Relaxed surfaces of MgAlGa (I41/amd)

Miller indices refer to the conventional cell with roughly a = 4.1 Å, c = 26.3 Å. A slab's termination, or an adsorbate's site, needn't be the most stable one. Unless it was free, the lattice is the bulk crystal's, which may come from another functional.

A (001) slab (4 Al, 4 Ga and 4 Mg atoms), relaxed in r2SCAN:
12
Lattice="4.0466 0 0 0 4.0466 0 0 0 25.1804" pbc="T T F"
Mg 0 0 7.109
Ga 2.023 2.023 7.45
Al 2.023 0 9.347
Al 0 2.023 9.342
Mg 0 0 11.482
Ga 2.023 2.023 11.451
Ga 2.023 0 13.729
Mg 0 2.023 13.698
Al 0 0 15.838
Al 2.023 2.023 15.834
Ga 2.023 0 17.73
Mg 0 2.023 18.072

A (116) slab (20 Al, 20 Ga and 20 Mg atoms), relaxed in r2SCAN:
60
Lattice="5.7227 0 0 0 15.6321 0 0 0 24.0242" pbc="T T F"
Mg 4.159 4.975 7.03
Mg 2.994 12.791 7.03
Ga 1.284 4.81 7.2
Mg 0.261 7.577 7.16
Ga 0.147 12.626 7.2
Mg 1.17 15.393 7.16
Ga 4.011 0.037 7.326
Al 2.687 2.412 7.27
Al 5.567 2.398 7.303
Ga 3.142 7.853 7.326
Al 1.587 10.214 7.303
Al 4.467 10.228 7.27
Al 2.741 0.806 9.645
Al 5.609 0.792 9.634
Ga 4.243 3.298 9.564
Mg 2.94 6.02 9.591
Al 1.545 8.608 9.634
Al 4.412 8.622 9.645
Ga 2.911 11.114 9.564
Mg 4.214 13.836 9.591
Mg 1.387 3.379 9.684
Ga 0.089 6.128 9.696
Mg 0.043 11.195 9.684
Ga 1.341 13.944 9.696
Ga 1.384 1.633 11.952
Mg 4.253 1.768 11.972
Al 1.513 7.002 12.004
Al 4.375 6.978 12.021
Ga 0.047 9.449 11.952
Mg 2.901 9.584 11.972
Al 2.779 14.794 12.021
Al 5.64 14.818 12.004
Mg 0.039 4.397 12.052
Ga 2.908 4.531 12.072
Mg 1.391 12.213 12.052
Ga 4.245 12.347 12.072
Ga 4.203 0.037 14.328
Mg 2.905 2.785 14.341
Ga 2.951 7.853 14.328
Mg 4.249 10.601 14.341
Mg 1.352 0.144 14.433
Al 1.551 5.358 14.379
Al 4.406 5.372 14.39
Mg 0.078 7.96 14.433
Al 2.747 13.188 14.39
Al 5.602 13.175 14.379
Ga 0.049 2.866 14.46
Ga 1.381 10.683 14.46
Al 4.448 3.767 16.721
Ga 0.281 6.127 16.699
Al 2.705 11.583 16.721
Ga 1.15 13.943 16.699
Ga 3.008 1.354 16.824
Al 1.606 3.752 16.754
Ga 4.145 9.171 16.824
Al 5.548 11.568 16.754
Mg 3.122 6.403 16.864
Mg 4.031 14.219 16.864
Mg 0.133 1.189 16.994
Mg 1.298 9.005 16.994

A (118) slab (20 Al, 20 Ga and 20 Mg atoms), relaxed in r2SCAN:
60
Lattice="5.7227 0 0 2.8613 17.3688 0 0 0 24.705" pbc="T T F"
Mg 2.99 0.838 7.193
Ga 5.872 1.126 7.271
Al 1.535 3.423 7.661
Al 4.408 3.384 7.706
Mg 5.844 5.98 7.749
Ga 2.998 5.726 7.901
Mg 3.996 8.436 8.258
Ga 6.855 8.689 8.424
Al 2.678 10.989 8.688
Al 5.534 11.019 8.666
Mg 7.009 13.573 8.669
Ga 4.124 13.384 8.856
Mg 3.107 16.156 8.974
Ga 5.963 16.339 9.354
Al 1.531 1.407 9.688
Al 4.443 1.402 9.691
Ga 5.717 4.052 10.07
Mg 2.853 3.939 10.165
Mg 1.394 6.621 10.441
Ga 4.246 6.641 10.549
Al 5.587 9.125 10.849
Al 2.738 9.147 10.873
Ga 7.086 11.566 11.04
Mg 4.246 11.65 11.141
Mg 5.839 14.226 11.361
Ga 2.97 14.333 11.412
Al 4.407 16.769 11.7
Al 7.306 16.786 11.704
Ga 2.94 1.838 12.072
Mg 5.794 2.031 12.096
Mg 4.22 4.623 12.609
Ga 1.352 4.816 12.633
Al 5.57 7.237 13.001
Al 2.747 7.254 13.005
Ga 4.183 9.69 13.293
Mg 7.037 9.797 13.344
Mg 2.908 12.373 13.564
Ga 5.79 12.457 13.665
Al 4.415 14.876 13.832
Al 7.289 14.898 13.856
Ga 0.046 0.013 14.156
Mg 2.898 0.033 14.264
Mg 1.439 2.715 14.54
Ga 4.298 2.602 14.635
Al 2.761 5.247 15.017
Al 5.572 5.252 15.014
Ga 6.913 7.684 15.351
Mg 4.047 7.867 15.731
Ga 3.03 10.639 15.849
Mg 5.867 10.45 16.036
Al 4.476 13.034 16.017
Al 7.342 13.004 16.039
Ga 6.021 15.334 16.281
Mg 3.157 15.587 16.447
Ga 1.294 0.929 16.804
Mg 4.17 0.674 16.956
Al 2.757 3.231 17.044
Al 5.607 3.27 16.999
Ga 4.143 5.528 17.433
Mg 1.302 5.816 17.512
